Relaxed structures from a DFT study of these cases:
- MoO2Cl2 adsorbed on a full inhibitor layer of butyl(dimethylamino)dimethylsilane (bound by SiMe2(nBu)(NMe2) + H* → SiC6H15* + C2H7N; 2.7 per nm²) on amorphous Al2O3 with 7.2 OH per nm²
- the reaction O-[C6H15Si]* + MoO2Cl2 → O-MoOCl2(O[C6H15Si])* at a full inhibitor layer of butyl(dimethylamino)dimethylsilane (bound by SiMe2(nBu)(NMe2) + H* → SiC6H15* + C2H7N; 2.7 per nm²) on amorphous Al2O3 with 7.2 OH per nm²
- the reaction O-H* + MoO2Cl2 → O-MoO2Cl* + HCl at a full inhibitor layer of butyl(dimethylamino)dimethylsilane (bound by SiMe2(nBu)(NMe2) + H* → SiC6H15* + C2H7N; 2.7 per nm²) on amorphous Al2O3 with 7.2 OH per nm²
- MoO2Cl2 adsorbed on a full inhibitor layer of butyl(dimethylamino)dimethylsilane (bound by SiMe2(nBu)(NMe2) + H* → SiC6H15* + C2H7N; 2.7 per nm²), less one molecule per cell, on amorphous Al2O3 with 7.2 OH per nm²
- the reaction O-H* + MoO2Cl2 → O-MoO2Cl* + HCl at a full inhibitor layer of butyl(dimethylamino)dimethylsilane (bound by SiMe2(nBu)(NMe2) + H* → SiC6H15* + C2H7N; 2.7 per nm²), less one molecule per cell, on amorphous Al2O3 with 7.2 OH per nm²
- the reaction O-[C6H15Si]* + MoO2Cl2 → O-MoOCl2(O[C6H15Si])* at a full inhibitor layer of butyl(dimethylamino)dimethylsilane (bound by SiMe2(nBu)(NMe2) + H* → SiC6H15* + C2H7N; 2.7 per nm²), less one molecule per cell, on amorphous Al2O3 with 7.2 OH per nm²

They can include metastable forms and reference structures, such as a clean host or a free molecule. Learned potentials proposed many of the starting structures, and made any amorphous part.

A slab (Al36C18Cl2H56MoO63Si3), relaxed in r2SCAN+rVV10 with the first 52 atoms held:
179
Lattice="10.3634 0 0 -0.0736 10.699 0 0 0 32.5" pbc="T T F"
H 0.559 4.656 6
H 9.607 0.713 6.199
H 5.632 10.403 6.731
O 0.467 5.129 6.829
O 9.748 10.666 6.761
H 9.216 6.821 7.071
O 5.081 10.394 7.52
H 5.85 3.325 7.611
H 1.074 0.032 7.696
O 8.667 6.339 7.703
O 9.895 2.857 7.856
O 7.309 9.059 7.923
O 7.394 1.112 8.008
O 5.21 2.731 8.013
O 2.407 3.369 8.13
Al 9.449 4.684 8.081
Al 1.776 5.05 8.104
O 2.843 6.349 8.106
Al 8.641 10.293 8.097
O 1.708 0.529 8.281
Al 1.059 2.227 8.485
Al 5.694 1.061 8.626
O 7.882 4.029 8.639
O 9.609 8.793 8.656
Al 8.473 2.212 8.85
Al 5.698 9.097 8.78
Al 8.071 7.672 8.858
O 3.776 9.044 9.201
Al 3.864 3.176 9.336
O 0.419 4.942 9.326
O 9.387 0.712 9.424
Al 3.141 7.388 9.432
O 4.031 1.361 9.509
O 6.329 7.542 9.528
Al 2.936 10.63 9.5
O 5.972 10.427 9.972
Al 6.879 4.149 10.114
O 0.801 2.328 10.245
O 5.134 4.168 10.174
Al 10.305 8.272 10.16
O 1.593 7.613 10.329
O 9.011 7.104 10.36
O 7.605 2.534 10.503
O 2.728 4.054 10.619
Al 0.226 0.58 10.739
O 4.096 6.629 10.674
Al 0.954 4.024 10.781
O 1.936 10.629 10.955
O 7.274 5.504 11.122
Al 5.875 6.843 11.183
O 9.971 9.604 11.252
Al 4.009 4.947 11.604
Al 5.905 10.07 11.612
Al 8.89 5.944 11.714
O 10.067 4.575 11.97
Al 8.052 1.873 12.086
Al 1.955 7.295 12.062
O 9.747 1.347 12.196
O 6.411 8.439 12.184
O 6.953 0.53 12.531
O 2.448 5.677 12.535
O 4.466 10.543 12.547
O 5.247 5.975 12.626
O 0.245 7.457 12.668
Al 2.593 10.421 12.791
O 4.362 3.656 12.943
Al 10.105 9.174 12.903
O 2.738 8.519 13.024
O 7.54 3.158 13.132
O 2.314 1.504 13.286
O 8.607 5.983 13.523
O 0.886 10.276 13.518
Al 0.414 1.281 13.711
Al 5.64 0.468 13.812
Al 5.966 3.465 13.766
Al 9.728 4.397 13.852
Al 7.085 8.523 13.863
O 8.823 8.687 13.997
Al 3.47 2.52 14.104
Al 2.239 5.453 14.252
Al 5.119 6.2 14.328
O 0.198 2.928 14.379
O 5.199 1.976 14.477
Al 9.932 7.097 14.473
O 0.553 5.596 14.567
O 6.463 7.217 14.814
O 6.578 10.032 14.781
O 9.399 0.874 14.888
O 2.607 3.882 14.921
O 6.028 4.792 14.949
O 3.464 6.627 14.856
Al 2.777 8.329 14.916
O 3.393 10.03 14.869
Al 7.638 5.66 15.115
H 1.739 3.5 15.197
O 0.954 8.086 15.215
O 8.648 4.205 15.346
Al 8.146 0.032 15.72
Al 9.264 2.555 15.765
H 0.681 8.823 15.795
O 3.047 1.629 15.877
O 8.817 6.814 15.949
H 5.807 10.031 16.059
O 7.624 1.688 16.231
H 8.511 7.631 16.381
O 1.036 10.5 16.376
Mo 2.774 0.046 16.546
H 6.94 1.952 16.849
O 3.045 8.64 16.819
H 4.208 5.643 17.034
O 8.242 9.564 16.969
H 5.399 6.96 17.104
O 10.147 2.493 17.247
Cl 5.299 10.541 17.225
H 2.427 2.826 17.525
H 2.292 4.537 17.498
C 4.609 6.439 17.657
H 9.683 5.526 17.781
H 4.935 3.865 17.992
H 0.951 7.376 18.082
C 2.176 3.673 18.162
Si 3.353 7.71 18.203
Si 0.34 3.362 18.509
H 5.076 5.98 18.53
H 0.052 0.279 18.629
H 4.582 2.251 18.551
H 0.448 9.287 18.607
Si 8.357 9.636 18.628
H 8.578 4.537 18.74
C 9.619 4.875 18.654
H 1.703 5.953 18.694
Cl 2.795 0.43 18.813
C 1.705 7.036 18.801
H 7.706 1.291 18.941
C 4.616 3.295 18.869
H 6.811 7.733 18.869
H 8.473 7.216 19.01
C 10.113 9.995 19.043
C 3.211 3.73 19.291
C 7.774 8.004 19.316
H 5.075 9.109 19.413
C 7.513 0.35 19.461
H 9.841 5.461 19.547
H 6.439 0.242 19.597
H 6.643 3.221 19.682
H 3.272 4.743 19.703
C 4.202 8.515 19.667
C 5.623 3.452 19.999
H 2.897 3.094 20.128
H 10.283 10.035 20.12
C 0.17 2.518 20.174
C 1.265 7.383 20.234
H 0.806 1.647 20.317
H 0.171 7.353 20.289
H 4.558 7.669 20.265
H 3.554 9.112 20.303
H 9.498 2.217 20.352
H 5.623 4.475 20.383
H 7.957 0.454 20.456
H 1.535 8.412 20.488
H 5.381 2.791 20.835
C 7.641 8.019 20.843
H 0.429 3.249 20.947
H 6.345 6.322 20.922
H 1.508 5.424 21.08
H 6.889 8.759 21.139
H 8.028 5.929 21.177
H 2.91 6.45 21.282
C 1.814 6.451 21.305
H 8.582 8.35 21.302
C 7.255 6.665 21.425
H 0.24 6.827 22.743
C 1.332 6.839 22.696
C 7.024 6.701 22.929
H 1.662 7.847 22.958
H 6.19 7.362 23.181
H 6.795 5.709 23.323
H 1.706 6.156 23.46
H 7.909 7.07 23.453

A slab (Al36C18ClH55MoO63Si3), relaxed in r2SCAN+rVV10 with the first 52 atoms held:
177
Lattice="10.3634 0 0 -0.0736 10.699 0 0 0 32.5" pbc="T T F"
H 0.559 4.656 6
H 9.607 0.713 6.199
H 5.632 10.403 6.731
O 0.467 5.129 6.829
O 9.748 10.666 6.761
H 9.216 6.821 7.071
O 5.081 10.394 7.52
H 5.85 3.325 7.611
H 1.074 0.032 7.696
O 8.667 6.339 7.703
O 9.895 2.857 7.856
O 7.309 9.059 7.923
O 7.394 1.112 8.008
O 5.21 2.731 8.013
O 2.407 3.369 8.13
Al 9.449 4.684 8.081
Al 1.776 5.05 8.104
O 2.843 6.349 8.106
Al 8.641 10.293 8.097
O 1.708 0.529 8.281
Al 1.059 2.227 8.485
Al 5.694 1.061 8.626
O 7.882 4.029 8.639
O 9.609 8.793 8.656
Al 8.473 2.212 8.85
Al 5.698 9.097 8.78
Al 8.071 7.672 8.858
O 3.776 9.044 9.201
Al 3.864 3.176 9.336
O 0.419 4.942 9.326
O 9.387 0.712 9.424
Al 3.141 7.388 9.432
O 4.031 1.361 9.509
O 6.329 7.542 9.528
Al 2.936 10.63 9.5
O 5.972 10.427 9.972
Al 6.879 4.149 10.114
O 0.801 2.328 10.245
O 5.134 4.168 10.174
Al 10.305 8.272 10.16
O 1.593 7.613 10.329
O 9.011 7.104 10.36
O 7.605 2.534 10.503
O 2.728 4.054 10.619
Al 0.226 0.58 10.739
O 4.096 6.629 10.674
Al 0.954 4.024 10.781
O 1.936 10.629 10.955
O 7.274 5.504 11.122
Al 5.875 6.843 11.183
O 9.971 9.604 11.252
Al 4.009 4.947 11.604
Al 5.897 10.074 11.616
Al 8.89 5.938 11.715
O 10.069 4.567 11.972
Al 8.049 1.871 12.084
Al 1.958 7.29 12.057
O 9.744 1.345 12.199
O 6.403 8.441 12.188
O 6.94 0.547 12.518
O 2.451 5.676 12.534
O 5.244 5.971 12.622
O 4.46 10.545 12.557
O 0.255 7.456 12.677
Al 2.586 10.429 12.789
O 4.381 3.645 12.924
Al 10.093 9.167 12.901
O 2.745 8.517 13.014
O 7.564 3.164 13.137
O 2.299 1.501 13.291
O 8.612 5.964 13.524
O 0.871 10.267 13.531
Al 0.383 1.266 13.726
Al 5.649 0.447 13.833
Al 5.979 3.453 13.763
Al 9.71 4.381 13.859
Al 7.072 8.54 13.881
O 8.823 8.662 13.993
Al 3.481 2.518 14.072
Al 2.234 5.444 14.25
Al 5.126 6.189 14.322
O 0.193 2.914 14.409
O 5.201 1.97 14.471
Al 9.939 7.091 14.475
O 0.548 5.584 14.568
O 6.473 7.198 14.804
O 6.572 10.029 14.772
O 3.348 10.051 14.837
O 9.345 0.877 14.898
O 2.564 3.849 14.869
O 6.026 4.779 14.945
O 3.466 6.616 14.856
Al 2.806 8.324 14.881
H 1.653 3.457 15.026
Al 7.638 5.659 15.114
O 0.993 8.072 15.244
O 8.632 4.191 15.361
Al 8.066 0.006 15.704
Al 9.227 2.536 15.792
H 0.693 8.826 15.784
O 3.094 1.625 15.89
O 8.825 6.807 15.949
O 7.576 1.655 16.282
H 8.521 7.637 16.363
O 1.017 10.54 16.418
Mo 2.762 0.037 16.508
O 3.229 8.717 16.792
O 8.288 9.51 16.914
H 6.948 1.93 16.951
H 4.259 5.681 16.976
H 5.5 6.953 17.044
O 10.102 2.514 17.284
H 2.425 2.855 17.431
H 2.287 4.566 17.427
C 4.7 6.452 17.6
H 4.927 3.917 17.791
H 9.764 5.58 17.776
C 2.195 3.695 18.087
H 1.094 7.569 18.073
Si 3.512 7.766 18.173
H 4.65 2.301 18.378
Si 0.372 3.398 18.497
H 5.16 5.969 18.463
H 6.274 0.347 18.571
H 10.34 0.413 18.646
Si 8.321 9.656 18.561
Cl 3.107 0.379 18.736
C 4.668 3.349 18.687
C 9.714 4.95 18.665
H 1.775 6.091 18.65
H 8.664 4.669 18.812
C 1.836 7.172 18.777
H 0.398 9.429 18.785
H 6.958 7.61 18.9
H 7.728 1.284 18.965
H 8.668 7.295 19.023
C 7.226 0.323 19.109
C 10.016 10.155 19.104
C 3.272 3.746 19.176
H 5.256 9.219 19.233
C 7.888 8.006 19.32
H 6.737 3.341 19.393
H 10.012 5.542 19.533
H 3.329 4.751 19.608
C 4.46 8.561 19.577
C 5.728 3.544 19.761
H 3.005 3.086 20.011
H 5.72 4.571 20.138
H 4.941 7.733 20.107
H 6.989 0.244 20.173
C 0.265 2.567 20.175
C 1.437 7.524 20.218
H 10.088 10.262 20.189
H 0.935 1.716 20.298
H 0.346 7.472 20.313
H 3.855 9.108 20.295
H 9.611 2.228 20.388
H 1.696 8.562 20.451
H 5.549 2.885 20.615
C 7.792 8.054 20.849
H 0.527 3.309 20.937
H 1.737 5.577 21.071
H 6.615 6.275 21.055
H 6.994 8.743 21.149
H 8.332 6.004 21.224
H 3.139 6.617 21.194
C 2.045 6.609 21.273
H 8.717 8.469 21.269
C 7.527 6.697 21.491
C 1.627 7.005 22.681
H 0.539 6.976 22.783
H 1.952 8.022 22.915
C 7.381 6.778 23.004
H 6.56 7.443 23.28
H 7.181 5.8 23.443
H 2.05 6.337 23.434
H 8.29 7.172 23.466

A slab (Al36C18H56O61Si3), relaxed in r2SCAN+rVV10 with the first 52 atoms held:
174
Lattice="10.3634 0 0 -0.0736 10.699 0 0 0 30" pbc="T T F"
H 0.559 4.656 6
H 9.607 0.713 6.199
H 5.632 10.403 6.731
O 0.467 5.129 6.829
O 9.748 10.666 6.761
H 9.216 6.821 7.071
O 5.081 10.394 7.52
H 5.85 3.325 7.611
H 1.074 0.032 7.696
O 8.667 6.339 7.703
O 9.895 2.857 7.856
O 7.309 9.059 7.923
O 7.394 1.112 8.008
O 5.21 2.731 8.013
O 2.407 3.369 8.13
Al 9.449 4.684 8.081
Al 1.776 5.05 8.104
O 2.843 6.349 8.106
Al 8.641 10.293 8.097
O 1.708 0.529 8.281
Al 1.059 2.227 8.485
Al 5.694 1.061 8.626
O 7.882 4.029 8.639
O 9.609 8.793 8.656
Al 8.473 2.212 8.85
Al 5.698 9.097 8.78
Al 8.071 7.672 8.858
O 3.776 9.044 9.201
Al 3.864 3.176 9.336
O 0.419 4.942 9.326
O 9.387 0.712 9.424
Al 3.141 7.388 9.432
O 4.031 1.361 9.509
O 6.329 7.542 9.528
Al 2.936 10.63 9.5
O 5.972 10.427 9.972
Al 6.879 4.149 10.114
O 0.801 2.328 10.245
O 5.134 4.168 10.174
Al 10.305 8.272 10.16
O 1.593 7.613 10.329
O 9.011 7.104 10.36
O 7.605 2.534 10.503
O 2.728 4.054 10.619
Al 0.226 0.58 10.739
O 4.096 6.629 10.674
Al 0.954 4.024 10.781
O 1.936 10.629 10.955
O 7.274 5.504 11.122
Al 5.875 6.843 11.183
O 9.971 9.604 11.252
Al 4.009 4.947 11.604
Al 5.881 10.129 11.644
Al 8.891 5.922 11.697
O 10.051 4.529 11.954
Al 8.02 1.817 12.087
Al 1.995 7.273 12.08
O 9.747 1.32 12.245
O 6.369 8.455 12.192
O 2.463 5.644 12.545
O 4.382 10.539 12.512
O 6.89 0.56 12.567
O 5.241 5.961 12.607
O 0.278 7.435 12.67
Al 2.54 10.4 12.692
O 4.516 3.56 12.761
Al 10.089 9.131 12.898
O 2.735 8.543 13.061
O 7.647 3.122 13.18
O 2.297 1.423 13.34
O 8.615 5.927 13.5
O 0.87 10.221 13.551
Al 0.385 1.195 13.768
Al 3.491 2.585 13.823
Al 6.018 3.323 13.773
Al 9.66 4.342 13.817
Al 7.069 8.521 13.868
O 8.821 8.625 13.973
Al 5.33 0.233 14.055
Al 2.261 5.349 14.289
Al 5.142 6.135 14.307
O 0.289 2.902 14.424
Al 9.977 7.035 14.442
O 5.064 1.912 14.5
O 0.542 5.501 14.511
H 1.247 3.251 14.7
O 2.617 3.735 14.782
O 3.5 6.557 14.805
O 6.5 7.147 14.785
O 6.614 10.003 14.777
O 6.054 4.71 14.89
Al 2.868 8.315 14.927
O 3.875 9.98 14.932
O 9.437 0.907 15.063
Al 7.641 5.63 15.079
O 1.013 8.032 15.198
O 8.641 4.147 15.345
Al 8.002 10.664 15.72
Al 9.144 2.545 15.944
O 8.866 6.75 15.92
H 3.903 10.036 15.902
H 0.887 8.211 16.139
O 7.531 1.6 16.314
H 8.527 7.596 16.268
O 3.137 8.405 16.69
H 2.264 5.232 16.788
H 6.859 1.864 16.944
O 8.293 9.447 16.905
H 4.774 5.387 17.001
H 5.728 6.869 17.222
O 9.881 2.721 17.489
H 0.986 6.175 17.548
C 2.032 5.881 17.635
C 4.922 6.262 17.638
Si 3.318 7.228 17.807
H 8.107 6.615 18.25
H 0.521 9.865 18.238
H 0.398 8.106 18.348
H 2.113 5.227 18.504
Si 8.523 9.091 18.497
H 7.229 3.923 18.635
H 5.255 5.889 18.611
C 0.01 9.047 18.752
H 9.872 5.416 18.899
C 7.828 7.421 18.928
H 7.078 2.185 18.956
Si 9.49 3.013 19.046
H 6.743 7.463 18.99
H 6.632 10.493 19.023
C 7.614 3.091 19.237
H 2.697 8.959 19.437
C 3.266 8.027 19.512
C 7.557 10.282 19.579
H 8.148 0.536 19.673
H 10.34 0.734 19.656
C 10.077 4.681 19.682
H 0.803 4.64 19.769
H 4.289 8.32 19.78
H 0.304 9.074 19.803
H 8.191 7.148 19.92
C 10.333 1.721 20.11
H 1.012 2.024 20.252
H 7.339 3.299 20.274
H 1.669 6.812 20.294
C 2.663 7.146 20.61
H 3.261 6.231 20.725
H 6.563 8.868 20.888
H 8.422 5.214 20.996
C 9.518 5.2 21.014
C 7.18 9.769 20.977
H 9.885 1.632 21.101
H 9.822 6.25 21.136
H 9.006 8.702 21.414
H 6.548 10.512 21.479
H 1.883 8.701 21.875
C 8.366 9.457 21.884
C 2.531 7.821 21.975
H 4.352 9.01 21.993
H 8.989 10.351 21.991
H 0.711 4.357 22.232
H 9.59 3.429 22.251
C 9.982 4.45 22.257
H 4.546 7.385 22.647
C 3.862 8.237 22.587
H 2.015 7.135 22.657
H 7.347 8.035 23.161
C 7.927 8.956 23.253
C 9.551 5.153 23.538
H 8.463 5.237 23.589
H 9.959 6.166 23.581
H 3.733 8.631 23.596
H 7.297 9.693 23.756
H 8.782 8.748 23.899
H 9.886 4.618 24.428

A slab (Al36C18Cl2H56MoO63Si3), relaxed in r2SCAN+rVV10 with the first 52 atoms held:
179
Lattice="10.3634 0 0 -0.0736 10.699 0 0 0 32.5" pbc="T T F"
H 0.559 4.656 6
H 9.607 0.713 6.199
H 5.632 10.403 6.731
O 0.467 5.129 6.829
O 9.748 10.666 6.761
H 9.216 6.821 7.071
O 5.081 10.394 7.52
H 5.85 3.325 7.611
H 1.074 0.032 7.696
O 8.667 6.339 7.703
O 9.895 2.857 7.856
O 7.309 9.059 7.923
O 7.394 1.112 8.008
O 5.21 2.731 8.013
O 2.407 3.369 8.13
Al 9.449 4.684 8.081
Al 1.776 5.05 8.104
O 2.843 6.349 8.106
Al 8.641 10.293 8.097
O 1.708 0.529 8.281
Al 1.059 2.227 8.485
Al 5.694 1.061 8.626
O 7.882 4.029 8.639
O 9.609 8.793 8.656
Al 8.473 2.212 8.85
Al 5.698 9.097 8.78
Al 8.071 7.672 8.858
O 3.776 9.044 9.201
Al 3.864 3.176 9.336
O 0.419 4.942 9.326
O 9.387 0.712 9.424
Al 3.141 7.388 9.432
O 4.031 1.361 9.509
O 6.329 7.542 9.528
Al 2.936 10.63 9.5
O 5.972 10.427 9.972
Al 6.879 4.149 10.114
O 0.801 2.328 10.245
O 5.134 4.168 10.174
Al 10.305 8.272 10.16
O 1.593 7.613 10.329
O 9.011 7.104 10.36
O 7.605 2.534 10.503
O 2.728 4.054 10.619
Al 0.226 0.58 10.739
O 4.096 6.629 10.674
Al 0.954 4.024 10.781
O 1.936 10.629 10.955
O 7.274 5.504 11.122
Al 5.875 6.843 11.183
O 9.971 9.604 11.252
Al 4.009 4.947 11.604
Al 5.899 10.123 11.64
Al 8.889 5.922 11.694
O 10.059 4.538 11.959
Al 8.015 1.821 12.093
Al 1.99 7.262 12.068
O 9.745 1.325 12.234
O 6.375 8.447 12.192
O 4.396 10.54 12.479
O 6.901 0.548 12.576
O 2.477 5.651 12.57
O 5.239 5.971 12.616
O 0.277 7.438 12.67
Al 2.56 10.416 12.704
O 4.508 3.573 12.771
Al 10.091 9.141 12.898
O 2.733 8.536 13.025
O 7.619 3.126 13.179
O 2.287 1.447 13.321
O 8.614 5.926 13.497
O 0.88 10.224 13.554
Al 0.379 1.198 13.756
Al 3.475 2.603 13.833
Al 6.001 3.331 13.79
Al 9.675 4.355 13.823
Al 7.065 8.52 13.871
Al 5.321 0.241 14.034
O 8.817 8.625 13.964
Al 2.267 5.368 14.317
Al 5.135 6.154 14.314
O 0.289 2.905 14.412
Al 9.968 7.041 14.428
O 5.047 1.911 14.493
O 0.548 5.517 14.525
H 1.23 3.249 14.716
O 2.627 3.759 14.802
O 3.5 6.623 14.841
O 6.497 7.152 14.805
O 6.573 9.987 14.783
O 3.715 10.052 14.832
O 6.034 4.724 14.918
Al 2.822 8.364 14.863
O 9.384 0.904 14.995
Al 7.64 5.628 15.081
O 1.003 8.053 15.196
O 8.639 4.144 15.339
H 3.45 10.526 15.66
Al 7.978 10.66 15.723
Al 9.13 2.518 15.904
O 8.878 6.749 15.9
H 0.816 8.31 16.108
H 8.533 7.593 16.242
O 7.513 1.598 16.308
O 3.012 8.475 16.715
H 2.971 5.713 16.838
O 8.383 9.466 16.892
H 6.872 1.824 16.985
Cl 2.832 0.548 17.45
O 9.982 2.626 17.383
H 2.144 4.447 17.739
O 5.355 9.639 17.721
H 5.396 4.846 17.76
C 2.425 5.503 17.758
H 1.515 6.099 17.764
H 6.594 7.337 17.812
H 8.048 6.398 18.199
H 0.236 7.664 18.222
Mo 3.825 9.117 18.164
Si 8.44 8.868 18.428
H 0.481 9.415 18.446
H 9.84 5.275 18.534
C 7.458 7.27 18.479
H 7.332 3.484 18.657
C 5.081 4.755 18.805
C 10.256 8.548 18.768
O 4.139 7.461 18.91
H 7.436 1.751 18.999
Si 9.679 2.895 18.962
H 4.776 3.715 18.959
Si 3.628 5.867 19.123
C 7.836 2.726 19.263
H 6.915 10.587 19.275
C 10.061 4.678 19.427
H 5.939 4.953 19.442
H 7.072 7.094 19.483
H 0.333 0.713 19.617
H 0.774 4.773 19.583
C 7.738 10.024 19.722
H 0.109 8.38 19.826
H 1.414 2.05 19.929
H 8.575 0.06 19.997
C 0.367 1.738 19.986
H 7.553 2.913 20.303
Cl 3.243 9.922 20.27
H 8.254 5.239 20.496
C 9.34 5.272 20.641
H 9.59 6.338 20.726
H 6.344 8.724 20.745
H 1.957 6.258 20.839
C 2.944 5.781 20.86
H 0.079 1.732 21.04
C 7.21 9.351 20.992
H 2.751 4.726 21.092
H 5.795 6.178 21.232
H 7.961 8.672 21.419
H 4.904 3.836 21.529
H 6.135 0.353 21.608
H 3.821 7.515 21.784
H 9.249 3.59 21.99
H 0.397 4.469 22.047
C 9.675 4.599 21.969
C 3.783 6.438 21.97
C 5.21 5.913 22.12
C 6.786 10.361 22.053
H 7.727 0.268 22.34
C 5.296 4.412 22.368
H 6.329 4.094 22.525
H 3.26 6.308 22.925
H 5.684 6.447 22.95
H 5.281 9.136 23.011
H 8.092 5.579 23.082
C 9.167 5.4 23.16
H 9.656 6.376 23.206
H 4.724 4.131 23.257
C 6.176 9.701 23.282
H 6.881 9.005 23.745
H 5.89 10.436 24.035
H 9.353 4.888 24.106

A slab (Al36C18Cl2H56MoO63Si3), relaxed in r2SCAN+rVV10 with the first 52 atoms held:
179
Lattice="10.3634 0 0 -0.0736 10.699 0 0 0 32.5" pbc="T T F"
H 0.559 4.656 6
H 9.607 0.713 6.199
H 5.632 10.403 6.731
O 0.467 5.129 6.829
O 9.748 10.666 6.761
H 9.216 6.821 7.071
O 5.081 10.394 7.52
H 5.85 3.325 7.611
H 1.074 0.032 7.696
O 8.667 6.339 7.703
O 9.895 2.857 7.856
O 7.309 9.059 7.923
O 7.394 1.112 8.008
O 5.21 2.731 8.013
O 2.407 3.369 8.13
Al 9.449 4.684 8.081
Al 1.776 5.05 8.104
O 2.843 6.349 8.106
Al 8.641 10.293 8.097
O 1.708 0.529 8.281
Al 1.059 2.227 8.485
Al 5.694 1.061 8.626
O 7.882 4.029 8.639
O 9.609 8.793 8.656
Al 8.473 2.212 8.85
Al 5.698 9.097 8.78
Al 8.071 7.672 8.858
O 3.776 9.044 9.201
Al 3.864 3.176 9.336
O 0.419 4.942 9.326
O 9.387 0.712 9.424
Al 3.141 7.388 9.432
O 4.031 1.361 9.509
O 6.329 7.542 9.528
Al 2.936 10.63 9.5
O 5.972 10.427 9.972
Al 6.879 4.149 10.114
O 0.801 2.328 10.245
O 5.134 4.168 10.174
Al 10.305 8.272 10.16
O 1.593 7.613 10.329
O 9.011 7.104 10.36
O 7.605 2.534 10.503
O 2.728 4.054 10.619
Al 0.226 0.58 10.739
O 4.096 6.629 10.674
Al 0.954 4.024 10.781
O 1.936 10.629 10.955
O 7.274 5.504 11.122
Al 5.875 6.843 11.183
O 9.971 9.604 11.252
Al 4.009 4.947 11.604
Al 5.9 10.122 11.64
Al 8.889 5.922 11.694
O 10.06 4.54 11.96
Al 8.015 1.82 12.093
Al 1.99 7.263 12.069
O 9.745 1.325 12.234
O 6.377 8.447 12.191
O 4.397 10.538 12.479
O 6.904 0.546 12.575
O 2.477 5.652 12.57
O 5.238 5.971 12.616
O 0.278 7.44 12.672
Al 2.561 10.415 12.706
O 4.508 3.573 12.771
Al 10.091 9.142 12.898
O 2.734 8.535 13.027
O 7.617 3.124 13.179
O 2.287 1.447 13.32
O 8.616 5.928 13.497
O 0.88 10.225 13.554
Al 0.38 1.199 13.755
Al 3.475 2.603 13.832
Al 6 3.33 13.79
Al 9.679 4.358 13.823
Al 7.066 8.521 13.87
Al 5.32 0.24 14.036
O 8.818 8.627 13.966
Al 2.269 5.369 14.318
Al 5.135 6.154 14.314
O 0.29 2.906 14.41
Al 9.97 7.045 14.43
O 5.046 1.91 14.492
O 0.55 5.521 14.526
H 1.231 3.25 14.716
O 2.627 3.759 14.802
O 3.5 6.623 14.843
O 6.498 7.152 14.804
O 6.572 9.987 14.782
O 3.712 10.054 14.832
O 6.034 4.724 14.917
Al 2.823 8.364 14.866
O 9.384 0.905 14.994
Al 7.641 5.628 15.079
O 1.003 8.056 15.199
O 8.639 4.145 15.336
H 3.444 10.53 15.658
Al 7.977 10.662 15.722
Al 9.129 2.52 15.901
O 8.878 6.75 15.899
H 0.81 8.323 16.108
H 8.531 7.592 16.242
O 7.512 1.601 16.303
O 3.02 8.472 16.716
H 3.035 5.623 16.856
O 8.382 9.476 16.898
H 6.87 1.826 16.98
Cl 2.824 0.545 17.445
O 9.982 2.628 17.379
H 1.566 6.089 17.726
H 6.608 7.335 17.74
O 5.357 9.651 17.723
H 2.16 4.425 17.8
C 2.464 5.475 17.773
H 5.445 4.844 17.866
H 8.032 6.387 18.212
H 0.228 7.653 18.173
Mo 3.83 9.118 18.165
Si 8.437 8.857 18.425
H 9.836 5.28 18.519
C 7.437 7.268 18.451
H 0.478 9.395 18.459
H 7.324 3.456 18.674
C 10.252 8.519 18.751
C 5.091 4.753 18.898
O 4.154 7.465 18.914
H 7.465 1.72 18.985
Si 9.684 2.898 18.958
H 4.769 3.716 19.038
Si 3.636 5.877 19.155
C 7.844 2.699 19.266
H 6.912 10.553 19.334
C 10.049 4.687 19.418
H 6.998 7.108 19.436
H 0.342 0.723 19.63
H 0.759 4.792 19.588
H 5.929 4.939 19.565
C 7.757 9.996 19.746
H 0.107 8.312 19.802
H 1.435 2.062 19.895
H 8.593 0.039 20.003
C 0.388 1.756 19.98
H 7.561 2.861 20.31
Cl 3.24 9.925 20.266
H 8.222 5.232 20.46
C 9.305 5.277 20.62
H 9.541 6.347 20.706
H 1.933 6.345 20.815
H 6.414 8.671 20.806
C 2.905 5.838 20.874
H 0.123 1.77 21.04
C 7.283 9.302 21.027
H 2.671 4.793 21.112
H 5.764 6.13 21.365
H 8.056 8.623 21.415
H 4.77 3.829 21.618
H 6.217 0.284 21.711
H 3.823 7.552 21.797
H 9.235 3.59 21.963
C 9.627 4.613 21.955
C 3.728 6.482 22.001
H 0.351 4.52 22.063
C 6.892 10.293 22.118
C 5.123 5.896 22.222
H 7.838 0.204 22.379
C 5.129 4.394 22.481
H 6.134 4.033 22.709
H 3.163 6.395 22.936
H 7.98 5.534 23.023
C 9.058 5.393 23.133
H 5.577 6.413 23.074
H 5.436 9.041 23.118
H 9.51 6.387 23.194
H 4.486 4.143 23.328
C 6.339 9.608 23.36
H 7.067 8.909 23.78
H 9.235 4.886 24.082
H 6.08 10.329 24.138
